Relaxed structures: Pm-3m YMg(110) on Pnma La2TiO5(010)

6 cells of YMg(110) on 1 of La2TiO5(010), with [1-10] along [100]; the film is strained by +2.2% and −0.3% in the plane and +0.2% along its normal. The learned potential PET-MAD placed the film on the substrate, for up to three pairs of terminations. DFT then relaxed up to 6 Å on each side of the interface, with the rest of the substrate held and the rest of the film rigid, and the same atoms of each slab alone.

The interface (40 La, 30 Mg, 100 O, 20 Ti and 30 Y atoms), relaxed in r2SCAN+rVV10:
220
Lattice="10.9959 0 0 0 11.378 0 0 0 44.8" pbc="T T F"
O 2.471 0.378 6.829
O 8.006 5.296 6.833
O 2.8 8.45 6.813
O 8.223 8.612 6.819
O 8.39 1.466 7.003
La 1.163 2.477 6.97
La 6.654 3.238 6.978
O 2.894 4.239 7.002
La 1.599 6.309 6.978
La 7.104 10.788 6.973
O 5.636 1.215 7.077
O 0.144 4.488 7.074
O 0.237 9.837 7.196
Ti 7.465 6.992 7.269
O 5.716 7.062 7.27
Ti 1.979 10.04 7.254
La 4.096 0.742 8.795
Ti 8.903 1.487 8.806
O 10.622 2.016 8.812
O 5.122 3.681 8.818
Ti 3.405 4.214 8.803
La 9.605 4.941 8.8
O 2.97 6.079 8.847
O 0.19 6.861 8.761
La 4.372 8.165 8.781
La 9.856 8.894 8.775
O 5.689 10.203 8.75
O 8.484 10.995 8.843
O 2.425 2.567 8.877
O 7.918 3.13 8.88
O 8.188 7.001 8.989
O 2.672 10.05 8.984
O 5.405 1.148 10.822
O 8.385 1.412 10.836
La 1.071 2.438 10.843
La 6.563 3.254 10.845
O 2.889 4.277 10.839
O 10.908 4.539 10.828
La 1.512 6.38 10.838
O 5.901 7.596 10.815
O 3.063 8.301 10.837
O 8.558 8.766 10.835
O 0.398 9.471 10.815
La 7.012 10.691 10.835
O 2.489 0.404 10.879
O 7.98 5.28 10.886
Ti 7.608 7.12 10.911
Ti 2.107 9.944 10.909
La 4.004 0.696 12.797
Ti 8.868 1.455 12.797
O 10.588 1.934 12.797
O 2.409 2.604 12.797
O 7.906 3.085 12.797
O 5.09 3.755 12.797
Ti 3.371 4.234 12.797
La 9.502 4.993 12.797
O 3.003 6.08 12.797
O 0.092 6.853 12.797
O 8.112 7.106 12.797
La 4.445 8.131 12.797
La 9.943 8.936 12.797
O 2.614 9.961 12.797
O 5.59 10.214 12.797
O 8.501 10.988 12.797
O 2.495 0.391 14.757
O 5.406 1.163 14.757
O 8.382 1.417 14.757
La 1.053 2.442 14.757
La 6.551 3.247 14.757
O 2.884 4.272 14.757
O 10.904 4.526 14.757
O 7.993 5.298 14.757
La 1.494 6.385 14.757
Ti 7.625 7.144 14.757
O 5.906 7.623 14.757
O 3.089 8.293 14.757
O 8.587 8.774 14.757
O 0.408 9.444 14.757
Ti 2.127 9.923 14.757
La 6.992 10.682 14.757
La 4.004 0.696 16.717
Ti 8.868 1.455 16.717
O 10.588 1.934 16.717
O 2.409 2.604 16.717
O 7.906 3.085 16.717
O 5.09 3.755 16.717
Ti 3.371 4.234 16.717
La 9.502 4.993 16.717
O 3.003 6.08 16.717
O 0.092 6.853 16.717
O 8.112 7.106 16.717
La 4.445 8.131 16.717
La 9.943 8.936 16.717
O 2.614 9.961 16.717
O 5.59 10.214 16.717
O 8.501 10.988 16.717
O 2.495 0.391 18.677
O 5.406 1.163 18.677
O 8.382 1.417 18.677
La 1.053 2.442 18.677
La 6.551 3.247 18.677
O 2.884 4.272 18.677
O 10.904 4.526 18.677
O 7.993 5.298 18.677
La 1.494 6.385 18.677
Ti 7.625 7.144 18.677
O 5.906 7.623 18.677
O 3.089 8.293 18.677
O 8.587 8.774 18.677
O 0.408 9.444 18.677
Ti 2.127 9.923 18.677
La 6.992 10.682 18.677
La 3.998 0.694 20.606
Ti 8.884 1.462 20.627
O 2.413 2.612 20.641
O 7.914 3.08 20.638
Ti 3.385 4.229 20.628
La 9.496 4.997 20.607
O 3.04 6.084 20.629
O 0.106 6.863 20.633
O 8.089 7.091 20.635
La 4.447 8.146 20.64
La 9.947 8.923 20.639
O 2.591 9.978 20.635
O 5.604 10.205 20.631
O 8.539 10.985 20.629
O 10.596 1.952 20.662
O 5.098 3.739 20.659
O 5.424 1.151 22.519
O 10.92 4.538 22.527
O 2.518 0.432 22.6
O 8.401 1.417 22.594
La 1.084 2.473 22.637
La 6.581 3.22 22.631
O 2.906 4.275 22.597
O 8.015 5.262 22.6
La 1.553 6.369 22.579
Ti 7.589 7.099 22.636
O 5.865 7.574 22.648
O 3.064 8.354 22.62
O 8.561 8.718 22.615
O 0.366 9.501 22.647
Ti 2.091 9.973 22.639
La 7.049 10.699 22.576
La 4.096 0.802 24.425
La 9.59 4.9 24.429
Ti 8.958 1.456 24.526
Ti 3.464 4.239 24.534
O 0.19 6.816 24.504
La 4.402 8.245 24.53
La 9.899 8.828 24.525
O 5.689 10.261 24.504
O 5.127 3.404 24.644
O 3.019 6.139 24.616
O 8.081 7.018 24.605
O 2.579 10.057 24.609
O 8.524 10.937 24.616
O 10.63 2.26 24.659
O 2.455 2.619 24.666
O 7.955 3.081 24.655
Y 1.489 6.443 26.266
Y 6.988 10.638 26.264
Y 1.158 2.668 26.407
Y 6.65 3.039 26.393
Y 7.388 6.86 26.696
Y 1.897 10.222 26.7
Mg 9.547 0.93 27.595
Mg 4.123 4.867 27.583
Mg 4.296 0.927 27.726
Mg 9.788 4.786 27.729
Mg 4.533 8.499 27.761
Mg 10.022 8.604 27.755
Mg 1.633 0.98 29.66
Mg 7.07 0.98 29.68
Mg 1.581 4.766 29.669
Mg 7.127 4.753 29.658
Mg 1.645 8.504 29.733
Mg 7.145 8.612 29.725
Y 9.869 2.837 30.18
Y 4.36 2.91 30.166
Y 4.365 6.629 30.234
Y 9.863 6.682 30.23
Y 4.362 10.431 30.233
Y 9.866 10.495 30.216
Mg 4.379 0.974 32.766
Mg 9.877 0.974 32.766
Y 1.63 2.87 32.766
Y 7.128 2.87 32.766
Mg 4.379 4.766 32.766
Mg 9.877 4.766 32.766
Y 1.63 6.663 32.766
Y 7.128 6.663 32.766
Mg 4.379 8.559 32.766
Mg 9.877 8.559 32.766
Y 1.63 10.456 32.766
Y 7.128 10.456 32.766
Mg 1.638 0.975 35.397
Mg 7.135 0.975 35.397
Mg 1.638 4.767 35.397
Mg 7.135 4.767 35.397
Mg 1.638 8.56 35.397
Mg 7.135 8.56 35.397
Y 4.381 2.871 35.479
Y 9.879 2.871 35.479
Y 4.381 6.664 35.479
Y 9.879 6.664 35.479
Y 4.381 10.456 35.479
Y 9.879 10.456 35.479
Y 1.632 2.87 37.983
Y 7.13 2.87 37.983
Y 1.632 6.663 37.983
Y 7.13 6.663 37.983
Y 1.632 10.456 37.983
Y 7.13 10.456 37.983
Mg 4.382 0.975 38.153
Mg 9.88 0.975 38.153
Mg 4.382 4.768 38.153
Mg 9.88 4.768 38.153
Mg 4.382 8.56 38.153
Mg 9.88 8.56 38.153

The strained slab of Pm-3m YMg(110) alone (30 Mg and 30 Y atoms), relaxed in r2SCAN+rVV10:
60
Lattice="10.9959 0 0 0 11.378 0 0 0 24" pbc="T T F"
Mg 4.368 0.985 6.606
Mg 9.866 0.981 6.606
Mg 4.368 4.774 6.608
Mg 9.865 4.777 6.605
Mg 4.367 8.568 6.605
Mg 9.867 8.57 6.606
Y 1.617 2.879 6.791
Y 7.116 2.879 6.791
Y 1.618 6.671 6.792
Y 7.116 6.673 6.791
Y 1.619 10.465 6.793
Y 7.115 10.464 6.789
Y 4.367 2.878 9.282
Y 9.865 2.879 9.28
Y 4.367 6.672 9.282
Y 9.864 6.671 9.281
Y 4.367 10.464 9.28
Y 9.864 10.464 9.281
Mg 1.621 0.983 9.385
Mg 7.12 0.981 9.383
Mg 1.622 4.775 9.384
Mg 7.119 4.775 9.383
Mg 1.622 8.567 9.384
Mg 7.119 8.567 9.383
Mg 4.364 0.982 12.008
Mg 9.862 0.982 12.008
Y 1.615 2.878 12.008
Y 7.113 2.878 12.008
Mg 4.364 4.775 12.008
Mg 9.862 4.775 12.008
Y 1.615 6.671 12.008
Y 7.113 6.671 12.008
Mg 4.364 8.568 12.008
Mg 9.862 8.568 12.008
Y 1.615 10.464 12.008
Y 7.113 10.464 12.008
Mg 1.622 0.983 14.639
Mg 7.12 0.983 14.639
Mg 1.622 4.776 14.639
Mg 7.12 4.776 14.639
Mg 1.622 8.568 14.639
Mg 7.12 8.568 14.639
Y 4.365 2.879 14.722
Y 9.863 2.879 14.722
Y 4.365 6.672 14.722
Y 9.863 6.672 14.722
Y 4.365 10.464 14.722
Y 9.863 10.464 14.722
Y 1.617 2.878 17.225
Y 7.115 2.878 17.225
Y 1.617 6.671 17.225
Y 7.115 6.671 17.225
Y 1.617 10.464 17.225
Y 7.115 10.464 17.225
Mg 4.367 0.984 17.395
Mg 9.865 0.984 17.395
Mg 4.367 4.776 17.395
Mg 9.865 4.776 17.395
Mg 4.367 8.569 17.395
Mg 9.865 8.569 17.395
